Relaxed structures from a DFT study of an O vacancy near the interface of amorphous Hf0.5Zr0.5O2 on amorphous SiO2

They can include metastable forms and reference structures, such as a clean host or a free molecule. Learned potentials proposed many of the starting structures, and made any amorphous part.

A periodic cell (Hf40O299Si70Zr40, charge +1, net moment 1 μB), relaxed in HSE06:
449
Lattice="11 11 0 -11 11 0 0 0 24.4819" pbc="T T T"
O 3.932 5.851 0.005
Hf -2.996 7.373 0.111
O -3.911 14.704 0.142
O 7.01 14.723 0.061
Hf -3.027 18.437 0.082
Zr 3.325 10.793 0.236
Si -2.972 13.378 0.221
Si 7.978 13.421 0.172
Zr -7.733 10.756 0.287
O 0.75 19.682 0.431
O 0.811 8.684 0.513
O 1.156 3.293 0.576
O 1.147 14.338 0.584
Hf -6.696 7.593 0.948
Hf 4.309 7.582 0.918
O 7.032 12.299 0.933
O -3.937 12.265 0.969
O -1.711 2.856 1.064
Zr -0.414 4.696 1.136
O 6.202 8.123 1.142
O -1.667 13.813 1.11
O -4.78 8 1.225
Zr -0.399 15.711 1.161
Hf -0.221 21.287 1.201
Hf -0.186 10.296 1.283
O -9.451 11.265 1.318
O 1.575 11.276 1.328
O -1.968 19.799 1.308
O -1.973 8.733 1.393
Zr 7.322 10.183 1.45
O -2.321 5.876 1.48
Zr -3.704 10.112 1.504
O -2.33 17.002 1.552
O -7.625 9.265 1.947
O 3.532 9.338 1.85
O 9.109 11.218 1.94
O -7.033 11.881 1.916
O 3.993 11.917 1.888
O -1.895 11.162 2.015
Zr -8.771 13.145 2.092
Zr 2.226 13.147 2.084
O 0.619 5.928 2.323
O 0.642 16.937 2.314
O 3.41 6.742 2.528
O -6.773 14.365 2.517
O 4.209 14.388 2.531
O 3.422 17.716 2.538
Hf -5.312 12.954 2.729
Hf 5.675 12.984 2.736
O -5.145 10.813 2.949
O 5.883 10.845 2.926
O 0.189 20.094 2.901
O 0.246 1.688 3.018
O 0.207 9.098 2.977
O 0.245 12.642 3.038
O -3.597 14.021 3.016
O 7.396 14.035 2.983
Hf -1.716 1.959 3.086
Hf -1.714 12.93 3.122
O -1.198 4.185 3.221
Hf -3.146 5.012 3.185
O 7.576 9.156 3.236
O -1.188 15.195 3.221
Hf -3.13 16.011 3.209
Hf 1.625 7.63 3.301
O -3.448 9.154 3.319
Hf 1.668 18.681 3.291
Zr -1.664 19.237 3.331
O 1.729 3.63 3.446
Zr -1.661 8.282 3.437
Zr 3.738 10.508 3.505
O 1.704 14.614 3.458
O -5.074 5.498 3.649
Zr -7.285 10.49 3.553
O -5.06 16.479 3.645
Zr 3.933 5.034 3.678
Zr 3.925 16.035 3.712
O -8.435 12.061 3.964
O 2.578 12.065 3.96
O -2.678 6.662 4.321
O 8.227 11.631 4.328
Zr 0.357 5.026 4.371
O -2.773 11.615 4.393
Zr 0.383 16.046 4.361
O -2.672 17.67 4.352
O -0.061 18.165 4.441
O -0.081 7.129 4.486
O 2.737 8.827 4.498
O -8.312 8.829 4.581
O 2.173 6.029 4.678
O -5.635 12.687 4.666
O 5.347 12.733 4.669
O 2.184 17.04 4.685
Zr 6.739 10.095 4.831
Zr -4.299 10.126 4.878
Hf 1.132 2.055 4.996
Hf 1.143 13.047 5.013
O -1.006 2.414 5.213
O -6.298 10.17 5.245
O 4.732 10.182 5.203
O -0.996 13.391 5.219
O -1.749 20.098 5.248
O 3.9 3.901 5.383
O -3.407 4.435 5.418
O 6.166 8.169 5.417
O -1.729 9.066 5.351
O 3.861 14.92 5.419
O -4.834 8.196 5.495
O -3.372 15.445 5.455
O 4.466 6.33 5.592
O -10.707 11.226 5.576
Zr -4.479 6.249 5.689
O 0.296 11.228 5.674
Zr -4.472 17.222 5.716
O 4.475 17.319 5.675
O 1.264 3.916 5.87
O 1.238 14.921 5.885
O -0.842 16.367 6.025
O -0.841 5.321 6.073
Hf 4.139 8.4 6.096
Zr -1.78 11.421 6.128
Zr 9.225 11.426 6.061
Hf -6.867 8.384 6.215
Zr -1.183 18.383 6.225
Zr -1.173 7.33 6.321
Hf -6.54 13.185 6.377
Hf 4.456 13.22 6.391
Zr -2.009 3.686 6.581
Hf 2.762 5.157 6.626
O -8.567 12.634 6.645
Zr -1.927 14.689 6.587
O -3.67 10.693 6.729
O 7.338 10.683 6.682
O 2.441 12.648 6.673
Hf 2.723 16.194 6.676
O -2.964 6.728 7.116
Zr -10.068 10.132 7.076
O 0.504 8.074 7.191
Zr 0.887 10.133 7.195
O -2.586 12.886 7.243
O 8.376 12.868 7.178
O -2.919 17.835 7.153
O 0.425 19.112 7.246
O -8.158 9.718 7.367
O 3.257 7.003 7.545
O 2.802 9.634 7.451
O -6.108 11.558 7.591
O 4.902 11.563 7.587
O -5.075 13.852 7.642
O 3.125 18.038 7.553
O 9.932 10.393 7.704
O 5.916 13.895 7.651
O 5.14 8.778 7.821
O -1.121 10.333 7.785
O 3.438 3.671 7.986
O -5.904 8.738 7.96
O 3.415 14.719 8.027
O -5.141 16.685 8.009
O 1.279 5.563 8.06
O 1.166 16.583 8.105
O 0.088 3.012 8.153
O -5.183 5.754 8.226
O 0.078 14.052 8.195
Zr -4.217 11.973 8.29
Zr 6.792 11.984 8.258
O -2.166 4.25 8.532
O -2.107 15.375 8.477
Zr 1.884 2.217 8.573
Zr 1.868 13.241 8.597
O -9.951 11.36 8.664
O 0.966 11.42 8.72
Hf 1.709 7.463 8.847
Hf 1.64 18.456 8.931
Hf -3.204 6.021 9.046
Hf -6.964 10.34 9.02
Hf 4.089 10.316 9.007
Hf -3.23 17.021 9.014
Hf 4.864 7.242 9.057
Zr -0.146 4.628 9.296
O -1.186 6.51 9.27
Hf -5.864 14.92 9.308
Hf 5.125 15.02 9.325
Hf -6.102 7.363 9.404
Zr -0.148 15.658 9.391
O 6.119 10.38 9.638
O 3.372 12.228 9.615
O -7.62 12.279 9.616
O -7.82 8.522 9.721
O 0.484 8.916 9.709
O -4.921 10.44 9.658
Zr 10.205 10.865 9.688
O -2.547 12.088 9.726
O 8.453 12.137 9.659
O -4.067 7.611 9.846
O 3.377 8.436 9.787
Zr -0.833 10.779 9.784
O -1.397 17.44 9.781
O 0.401 19.906 9.837
O 6.688 7.509 9.922
O 3.873 5.727 9.972
O 3.796 16.797 10.039
O -5.003 13.17 10.127
O 5.98 13.191 10.117
O -4.083 15.561 10.193
O -4.089 4.591 10.27
O 1.416 3.571 10.427
O 1.422 14.57 10.425
O 1.127 6.281 10.495
O 9.041 9.392 10.489
Hf 8.011 13.87 10.65
O 1.076 17.29 10.602
O -1.902 9.261 10.722
Hf -3.023 13.827 10.7
O -1.146 3.699 10.971
Zr -0.588 7.627 10.962
Zr 7.139 9.298 11.018
Zr -3.924 9.352 11.05
O -1.171 14.649 10.999
O -0.056 0.986 11.075
O -6.974 14.599 11.076
O 4.019 14.648 11.108
Zr -0.69 18.792 11.121
O -0.09 11.916 11.156
O -5.887 8.314 11.343
Hf 2.618 5.05 11.42
O -7.113 10.565 11.371
O 4.019 10.564 11.368
Hf -6.837 12.638 11.535
Hf 4.254 12.695 11.476
Hf 2.607 16.089 11.562
O -2.116 6.561 11.838
Hf 0.28 2.649 12.048
Hf 0.312 13.618 11.988
O 5.386 8.411 12.215
Si -6.8 9.275 12.289
O -3.646 10.857 12.258
O -2.521 18.724 12.299
O 7.225 10.681 12.372
Si 4.103 9.496 12.529
O -8.609 12.92 12.528
O 2.423 12.854 12.456
O 7.961 13.216 12.462
O -3.158 13.392 12.56
O 0.341 7.598 12.661
O 0.257 18.684 12.811
O -3.764 8.121 12.999
O -5.565 12.516 13.008
O 5.497 12.549 12.984
O 3.264 5.772 13.124
O -8.029 8.664 13.144
O 2.763 8.778 13.066
O 1.053 15.346 13.086
O 0.874 4.314 13.206
Si -4.006 12.139 13.165
Si 7.03 12.082 13.178
O 3.498 16.871 13.152
Si -2.682 6.906 13.289
O -5.751 9.69 13.485
O 0.304 1.83 13.885
Si 5.677 8.465 13.921
O 0.351 12.928 13.863
Si -2.673 18.503 13.9
O 4.872 9.877 13.958
Si -9.165 12.386 14.001
Si 1.88 12.452 13.963
O -3.337 5.685 14.11
O -9.051 10.803 14.053
Si -0.031 7.498 14.217
Si -4.799 8.607 14.205
O 1.964 10.891 14.191
O -1.636 7.626 14.29
O -1.321 15.182 14.315
O -3.159 17.002 14.256
O 7.186 8.559 14.377
Si 0.148 18.532 14.405
Si 4.087 5.844 14.488
O 5.08 7.121 14.473
O -5.594 7.254 14.497
Si -8.606 9.35 14.511
Si 2.128 9.345 14.484
Si 4.347 17.006 14.511
O -6.055 15.484 14.645
Si 0.279 15.512 14.553
O -1.365 4.147 14.691
Si 0.227 4.557 14.703
O -3.567 11.864 14.688
O 7.489 11.907 14.718
O 5.037 15.558 14.775
O -1.386 18.876 14.781
O 0.408 6.145 14.944
O 0.712 8.734 14.913
O 0.509 17.065 14.903
O 2.825 13.173 15.028
O -8.224 13.023 15.128
O 1.139 19.566 15.113
Si -2.553 15.811 15.18
Si -2.691 4.819 15.337
O -3.898 9.31 15.341
Si 8.404 10.868 15.583
O 3.12 9.084 15.709
O -7.535 9.449 15.714
O -3.773 14.863 15.687
Si -3.365 10.782 15.846
O -3.812 3.813 15.946
O 3.317 6.08 15.907
O 0.702 14.781 15.925
O 3.57 17.343 15.91
Si -5.369 14.888 15.991
O 0.791 3.898 16.073
Si 5.572 14.85 16.141
O 9.745 11.547 16.189
O -5.931 13.408 16.311
O -1.842 10.865 16.398
O 4.958 13.377 16.435
O -2.225 5.796 16.544
Si 3.405 12.929 16.519
O -1.84 16.381 16.506
Si -7.472 12.997 16.558
O 7.62 10.452 16.938
Si 3.539 9.875 17.045
O 3.128 11.422 16.982
O 0.271 12.38 16.97
O -4.279 11.159 17.113
O 5.13 9.923 17.164
Si -7.574 9.964 17.247
Si 0.882 13.876 17.242
O 0.777 1.524 17.303
Si 4.111 6.08 17.328
O -7.638 11.562 17.253
O -5.874 15.802 17.251
Si 4.351 17.214 17.335
Si 1.173 3.095 17.419
O 5.005 15.728 17.392
O 2.791 3.094 17.511
O -5.347 7.165 17.505
O 2.478 13.815 17.517
Si -0.628 0.807 17.637
O 5.135 7.304 17.649
Si -1.028 11.625 17.58
O -6.208 9.591 17.974
Si 6.463 10.178 17.993
Si -2.031 5.817 18.14
O -8.662 9.151 18.124
Si -2.144 16.673 18.052
O 2.774 9.098 18.218
O -3.521 17.446 18.15
Si -4.816 10.275 18.328
O -1.887 12.779 18.36
O -1.495 1.848 18.525
O 3.017 6.357 18.501
O 3.316 17.639 18.488
O -0.697 6.624 18.553
O 0.132 14.429 18.577
O -0.954 17.572 18.624
O -0.47 21.504 18.587
O -2.049 4.328 18.721
Si 6.327 7.345 18.75
O -3.876 9.008 18.682
O -0.644 10.559 18.733
O 0.449 3.608 18.786
Si -4.462 7.499 18.817
O -3.23 6.518 18.905
O 6.819 8.866 18.867
O -2.325 15.307 18.88
O 6.323 11.362 19.084
Si 2.711 7.82 19.197
Si -1.341 14.077 19.176
Si 2.602 18.929 19.171
Si -1.06 3.209 19.276
O -4.987 11.222 19.602
O 1.217 18.401 19.715
O 1.258 7.735 19.827
Si -0.262 7.279 19.962
Si -0.334 18.187 19.962
Si 10.038 10.204 20.105
O 5.91 6.82 20.227
O -5.253 7.25 20.198
Si -1.097 10.203 20.245
O -0.99 19.616 20.332
O 3.746 8.223 20.378
O -7.527 8.456 20.449
O -1.105 8.601 20.373
O 8.566 10.764 20.375
Si 7.127 11.458 20.48
O -2.564 10.763 20.613
Si -3.985 11.489 20.818
O 7.281 13.019 20.826
O -1.356 13.857 20.796
O -1.284 3.019 20.879
O -3.816 13.076 20.947
O -0.469 6.193 21.163
O -0.57 17.161 21.2
O 0.031 21.942 21.163
Si 4.797 7.389 21.265
Si -6.395 7.624 21.26
O -0.053 10.911 21.268
Si -2.667 2.849 21.716
O 6.326 10.73 21.673
Si -2.659 13.84 21.764
O 3.956 6.179 21.91
O 3.872 17.315 21.863
O -3.303 4.288 22.061
O -4.704 10.959 22.152
O -3.211 15.304 22.15
O 5.495 8.35 22.38
O -5.667 8.516 22.42
O 1.009 18.543 22.627
O 1.019 1.867 22.7
Si -0.34 6.617 22.726
O 1.025 7.549 22.681
Si -10.528 11.33 22.657
Si 0.448 11.333 22.731
O 0.994 12.875 22.74
Si -0.379 17.64 22.736
O 5.136 15.24 22.8
O 2.592 4.083 22.937
Si 6.118 9.756 22.921
O -5.793 15.139 22.897
O 2.54 15.147 22.917
O -9.237 10.286 23.026
Si 3.826 16.168 23.015
Si 3.889 5.068 23.082
O 1.752 10.291 23.073
O 8.498 13.071 23.149
Si -4.363 4.634 23.235
O -1.602 7.451 23.228
Si -4.918 9.746 23.157
O -2.455 13.053 23.188
O -1.631 18.509 23.206
Si -4.305 15.595 23.315
O -4.236 6.166 23.638
Si 1.622 8.678 23.625
Si 1.603 19.677 23.575
Si 1.937 2.799 23.664
Si 1.922 13.848 23.665
O -4.234 17.13 23.713
O -0.214 5.394 23.799
O 7.432 9.46 23.85
O 10.443 10.999 23.824
O -0.26 16.442 23.832
O -3.538 9.352 23.916
O -0.56 10.998 23.916
O -7.835 8.604 24.003
O 3.199 8.576 23.975
O 5.141 10.488 23.995
O -7.956 12.811 24.321
O 3.033 12.878 24.337
O -5.775 10.293 24.435
O 3.9 16.924 24.436

A periodic cell (Hf40O299Si70Zr40), relaxed in HSE06:
449
Lattice="11 11 0 -11 11 0 0 0 24.4819" pbc="T T T"
O -3.977 14.704 0.071
O 7.06 14.717 0.087
Hf -2.992 18.378 0.114
Hf -2.985 7.37 0.177
Zr 3.335 10.792 0.247
Si -3.027 13.386 0.194
Si 8.017 13.407 0.213
Zr -7.734 10.757 0.267
O 0.733 8.794 0.534
O 0.769 19.67 0.457
O 1.176 3.282 0.57
O 1.19 14.3 0.568
Hf -6.692 7.605 0.929
Hf 4.307 7.598 0.92
O -3.999 12.275 0.935
O 7.054 12.295 0.958
O -1.681 2.834 1.113
O -1.719 13.819 1.089
Zr -0.383 4.68 1.191
O -4.782 8 1.24
O 6.223 8.043 1.184
Zr -0.407 15.658 1.155
Hf -0.225 21.269 1.233
O -9.457 11.262 1.298
O 1.665 11.271 1.32
O -1.991 8.751 1.424
Hf -0.177 10.439 1.395
O -1.969 19.758 1.357
O -2.297 5.884 1.549
Zr -3.735 10.109 1.504
Zr 7.286 10.135 1.468
O -2.317 16.898 1.506
O -7.61 9.271 1.914
O 3.507 9.313 1.906
O -7.053 11.878 1.905
O 4.012 11.928 1.901
O -1.992 11.175 2.005
O 9.095 11.178 1.975
Zr -8.791 13.125 2.102
Zr 2.236 13.126 2.085
O 0.65 5.924 2.338
O 0.635 16.884 2.313
O 3.416 6.725 2.504
O -6.801 14.364 2.518
O 3.429 17.708 2.507
O 4.197 14.405 2.561
Hf -5.346 12.948 2.732
Hf 5.68 12.985 2.743
O -5.174 10.81 2.95
O 5.886 10.843 2.947
O 0.163 12.423 2.922
O 0.207 20.078 2.932
O 0.242 1.634 3.035
O 0.211 9.137 3.001
O -3.637 14.017 2.984
O 7.408 14.035 3.02
Hf -1.712 1.925 3.119
Hf -1.755 12.92 3.122
O -1.211 15.151 3.222
Hf -3.139 15.988 3.192
O -1.163 4.169 3.263
Hf -3.089 5.001 3.262
Hf 1.655 7.665 3.312
O 7.557 9.148 3.273
O -3.466 9.155 3.337
Hf 1.653 18.627 3.288
Zr -1.662 8.3 3.433
O 1.525 14.476 3.441
Zr -1.66 19.263 3.398
O 1.698 3.6 3.45
Zr -7.303 10.466 3.545
Zr 3.752 10.495 3.536
O -5.065 16.495 3.631
Zr 3.941 5.037 3.682
O -5.012 5.529 3.673
Zr 4.018 16.092 3.719
O 2.555 12.042 3.949
O -8.448 12.036 3.966
O -2.673 17.655 4.322
Zr 0.396 5.038 4.391
O -2.639 6.687 4.38
O -2.805 11.626 4.395
O 8.244 11.609 4.372
Zr 0.365 15.992 4.368
O -0.057 7.149 4.475
O -8.273 8.77 4.543
O 2.763 8.809 4.529
O -0.071 18.118 4.454
O 2.193 16.984 4.638
O 2.205 6.035 4.669
O -5.642 12.7 4.677
O 5.352 12.72 4.668
Zr -4.319 10.136 4.886
Zr 6.732 10.109 4.863
Hf 1.141 2.04 5.027
Hf 1.136 13.005 5.024
O -0.987 2.383 5.234
O -6.317 10.173 5.245
O 4.737 10.182 5.235
O -0.988 13.375 5.189
O -1.715 9.11 5.343
O -1.736 20.069 5.303
O 3.912 3.92 5.384
O 3.88 14.904 5.376
O -3.383 15.423 5.425
O -3.35 4.454 5.464
O -4.835 8.195 5.513
O 6.186 8.188 5.483
O 4.495 6.327 5.643
O 4.493 17.309 5.637
Zr -4.448 6.256 5.749
O -10.693 11.213 5.676
O 0.303 11.197 5.688
Zr -4.463 17.238 5.687
O 1.289 3.922 5.873
O 1.269 14.896 5.867
O -0.811 5.343 6.089
Zr -1.773 11.373 6.111
Zr 9.229 11.411 6.116
O -0.835 16.314 6.057
Hf -6.862 8.385 6.202
Hf 4.16 8.397 6.197
Zr -1.158 7.351 6.291
Zr -1.168 18.327 6.269
Hf -6.52 13.226 6.402
Hf 4.465 13.222 6.394
Zr -1.931 3.67 6.622
Zr -1.972 14.657 6.59
Hf 2.752 16.17 6.638
Hf 2.787 5.192 6.653
O -3.677 10.677 6.733
O 7.332 10.69 6.711
O -8.54 12.669 6.656
O 2.44 12.655 6.656
O -2.929 6.789 7.137
O -2.946 17.751 7.101
O 0.495 8.074 7.201
Zr -10.11 10.111 7.197
Zr 0.897 10.118 7.225
O -2.586 12.849 7.209
O 8.394 12.872 7.21
O 0.476 19.064 7.183
O -8.174 9.72 7.385
O 2.836 9.725 7.383
O 3.18 7.044 7.524
O 3.152 18.031 7.5
O -6.09 11.576 7.589
O 4.901 11.58 7.585
O 5.932 13.908 7.639
O -5.051 13.9 7.661
O 9.868 10.34 7.771
O -1.129 10.351 7.796
O 3.464 3.711 7.996
O -5.896 8.743 7.959
O 5.117 8.745 7.952
O 3.45 14.703 7.991
O 0.059 3.056 8.105
O 1.282 5.54 8.092
O 0.066 14.032 8.13
O 1.258 16.522 8.082
O -5.154 5.783 8.177
O -5.173 16.768 8.201
Zr -4.205 11.992 8.29
Zr 6.783 11.997 8.283
O -2.169 4.269 8.546
O -2.166 15.267 8.514
Zr 1.869 2.253 8.569
Zr 1.869 13.25 8.576
O -10.028 11.432 8.699
O 0.979 11.431 8.733
Hf 1.695 7.438 8.87
Hf 1.679 18.429 8.854
Hf -3.185 6.046 9.035
Hf -6.952 10.349 9.011
Hf 4.054 10.346 9.016
Hf -3.199 17.029 9.013
Zr -0.135 4.652 9.307
Hf -5.865 15.023 9.328
Hf 5.142 15.015 9.307
Zr -0.156 15.632 9.31
O -1.205 17.499 9.349
O -1.194 6.508 9.37
Hf -6.071 7.38 9.413
Hf 4.929 7.38 9.412
O 6.091 10.448 9.639
O -7.627 12.287 9.583
O 3.373 12.273 9.594
O -7.796 8.502 9.712
O 3.217 8.514 9.721
O 0.449 8.936 9.687
O -4.902 10.45 9.655
O -2.555 12.124 9.717
O 8.456 12.128 9.69
O 0.44 19.923 9.68
Zr -0.843 10.799 9.787
Zr 10.152 10.791 9.762
O -4.046 7.61 9.888
O 6.951 7.607 9.864
O 3.836 5.796 10.025
O 3.825 16.794 10.005
O -5.017 13.213 10.137
O 5.997 13.219 10.104
O -4.09 4.626 10.258
O -4.076 15.612 10.259
O 1.437 3.578 10.363
O 1.421 14.566 10.402
O 1.128 6.298 10.578
Hf 8.003 13.904 10.639
O 1.111 17.278 10.551
O -1.908 9.29 10.741
O 9.097 9.287 10.732
Hf -3.008 13.888 10.679
O -1.136 3.703 10.957
Zr -0.548 7.685 11.018
O -1.147 14.687 10.974
Zr -0.574 18.664 10.997
O -0.092 0.947 11.105
Zr -3.918 9.381 11.071
Zr 7.082 9.369 11.053
O 4.011 14.641 11.072
O -6.976 14.652 11.114
O -0.107 11.946 11.153
O -7.076 10.587 11.337
O -5.866 8.327 11.368
O 5.151 8.346 11.396
O 3.917 10.587 11.382
Hf -6.774 12.673 11.476
Hf 4.196 12.672 11.484
Hf 2.625 16.086 11.499
Hf 2.648 5.101 11.553
Hf 0.312 2.644 11.936
O -1.991 6.667 12.041
Hf 0.303 13.642 11.996
O -2.061 17.663 11.979
O 7.332 10.941 12.155
Si -6.805 9.304 12.277
Si 4.244 9.326 12.34
O -3.654 10.896 12.262
O -8.607 12.877 12.414
O 2.398 12.897 12.479
O -3.123 13.425 12.546
O 7.884 13.448 12.511
O 0.415 7.905 12.699
O 0.37 18.76 12.7
O -5.548 12.569 13.005
O 5.454 12.614 12.977
O 1.052 4.359 13.054
O 3.551 5.969 13.099
O -3.714 8.229 13.102
O 7.337 8.3 13.114
O -8.076 8.704 13.071
Si 7.008 12.209 13.09
O 0.958 15.352 13.128
O 3.486 16.908 13.082
O 3.024 8.707 13.204
Si -3.988 12.192 13.161
Si -2.614 18.061 13.415
Si -2.569 7.097 13.46
O -5.783 9.736 13.492
O 5.281 9.813 13.522
O 0.307 1.904 13.797
Si -9.172 12.414 13.893
O 0.321 12.887 13.863
Si 1.844 12.402 13.959
O -9.068 10.844 14.056
O 1.949 10.828 14.1
Si 0.106 7.619 14.247
Si -4.831 8.679 14.247
O -3.325 16.853 14.209
O -1.356 4.191 14.316
O -3.261 5.919 14.312
Si 6.282 8.808 14.317
Si 0.063 18.556 14.26
O -1.494 7.841 14.424
Si -8.707 9.346 14.434
Si 4.322 17.052 14.447
O -1.541 18.758 14.421
Si 0.242 4.569 14.491
Si 4.393 6.15 14.465
O -5.643 7.32 14.506
O 5.449 7.414 14.516
Si 2.356 9.358 14.542
O -1.395 15.187 14.524
O 7.449 11.826 14.595
Si 0.213 15.553 14.597
O -3.542 11.906 14.688
O 5.078 15.631 14.668
O -5.939 15.685 14.727
O 0.443 6.14 14.757
O 0.423 17.125 14.876
O -8.253 13.144 14.977
O 0.967 19.647 15.016
O 1.038 8.618 15.09
O 2.786 13.072 15.064
Si -2.576 4.772 15.232
Si -2.683 15.823 15.291
O -3.96 9.393 15.411
O -7.618 9.307 15.621
Si 7.51 10.624 15.659
O -3.768 3.818 15.805
O 3.556 6.429 15.847
O 3.396 9.391 15.782
O 3.459 17.285 15.817
O 0.665 3.848 15.868
Si -3.306 10.846 15.861
O -3.842 14.832 15.878
O 0.695 14.836 15.962
Si 5.62 14.934 16.03
Si -5.463 14.926 16.082
O 8.979 10.76 16.392
O -1.751 10.886 16.354
O -6.144 13.476 16.372
O 4.974 13.484 16.351
O -1.836 5.39 16.526
Si -7.686 12.985 16.476
Si 3.446 13.001 16.531
O -2.124 16.669 16.55
O 0.104 1.405 16.838
O 6.449 10.938 16.831
O -7.973 11.491 16.985
O 0.366 12.384 16.999
Si -7.642 9.932 17.107
Si 0.764 2.883 17.152
O -4.098 11.28 17.192
O 3.272 11.55 17.189
Si 4.294 6.282 17.289
Si 3.33 9.959 17.293
Si 0.931 13.91 17.256
O -6.016 15.809 17.341
O 5.084 15.847 17.277
Si 4.166 17.193 17.277
O 2.356 2.844 17.462
O 5.576 7.258 17.483
Si 9.844 11.601 17.493
O 2.534 13.935 17.491
O -5.782 7.382 17.584
Si -0.955 11.618 17.573
O -6.208 9.892 17.752
Si -2.148 5.671 18.076
O -8.597 9.045 18.054
O 4.646 9.637 18.142
Si -2.07 16.745 18.15
O -3.482 6.507 18.184
O 2.224 9.175 18.175
Si 6.099 10.282 18.244
Si -4.814 10.368 18.293
O 8.987 12.747 18.296
O 3.241 6.677 18.442
O -1.809 12.769 18.355
O 3.044 17.427 18.421
O 0.012 3.4 18.498
O -4.002 9.01 18.642
O 0.214 14.408 18.626
O -0.722 17.503 18.596
O -0.944 6.518 18.697
Si -4.597 7.506 18.675
O 7.059 9.046 18.65
O -0.613 10.543 18.738
O 10.33 10.58 18.656
Si 6.492 7.53 18.788
O -2.235 15.282 18.785
O -3.268 17.561 18.786
O -2.412 4.29 18.862
Si -1.446 3.036 19.12
Si 2.612 18.842 19.125
Si 2.546 7.943 19.197
Si -1.279 14.066 19.174
O 6.143 11.392 19.384
O -5.03 11.228 19.62
O 1.178 7.43 19.794
O 1.238 18.603 19.87
Si -0.37 7.185 20.033
Si -0.302 18.217 19.977
O -5.062 7.091 20.174
O 5.744 7.253 20.185
Si -1.1 10.197 20.247
Si 9.912 10.197 20.175
O -7.319 8.327 20.256
O -1.106 19.59 20.293
O -1.081 8.594 20.398
O 3.458 8.429 20.462
O -2.591 10.73 20.548
O 8.46 10.774 20.564
O -1.413 2.8 20.737
Si 7.025 11.477 20.718
Si -3.989 11.483 20.807
O -1.347 13.872 20.792
O -3.8 13.068 20.911
O 7.134 13.044 21.02
Si -6.252 7.533 21.183
O -0.542 17.169 21.196
O -0.034 21.885 21.204
O -0.559 6.161 21.276
Si 4.589 7.581 21.257
O -0.119 10.926 21.317
Si -2.664 13.848 21.744
Si -2.673 2.823 21.763
O 3.866 6.246 21.809
O 3.964 17.269 21.814
O 6.228 10.778 21.922
O -3.2 4.304 22.113
O -3.23 15.313 22.098
O -4.672 10.96 22.16
O -5.598 8.493 22.332
O 5.304 8.416 22.469
O 0.993 1.852 22.705
O 1.007 7.571 22.73
Si -10.557 11.31 22.68
O 1.016 12.906 22.701
O 1.038 18.493 22.667
Si -0.352 6.636 22.81
Si 0.432 11.378 22.76
O -5.825 15.228 22.79
O 5.209 15.222 22.808
Si -0.349 17.593 22.75
O 2.574 4.094 22.909
O 2.603 15.137 22.904
Si 3.844 5.133 22.996
O -9.261 10.266 23.026
Si 3.893 16.151 22.997
Si -4.898 9.719 23.131
Si 6.092 9.698 23.083
O 1.728 10.325 23.066
O -2.479 13.064 23.167
O 8.568 13.067 23.194
O -1.585 18.464 23.246
Si -4.3 4.634 23.265
O -1.597 7.491 23.299
Si -4.333 15.626 23.252
Si 1.941 2.795 23.645
Si 1.968 13.838 23.641
Si 1.605 19.659 23.59
O -4.203 6.165 23.663
Si 1.561 8.738 23.666
O -4.224 17.155 23.66
O -0.237 16.367 23.814
O -0.212 5.412 23.871
O -3.537 9.335 23.923
O 7.476 9.35 23.853
O 10.428 10.978 23.859
O -7.824 8.6 23.972
O 3.143 8.644 24.025
O -0.528 11.121 24.001
O 5.276 10.356 24.334
O -7.944 12.796 24.269
O 3.084 12.842 24.27
O 3.905 5.926 24.395
O -5.79 10.247 24.394
O 3.941 16.933 24.402
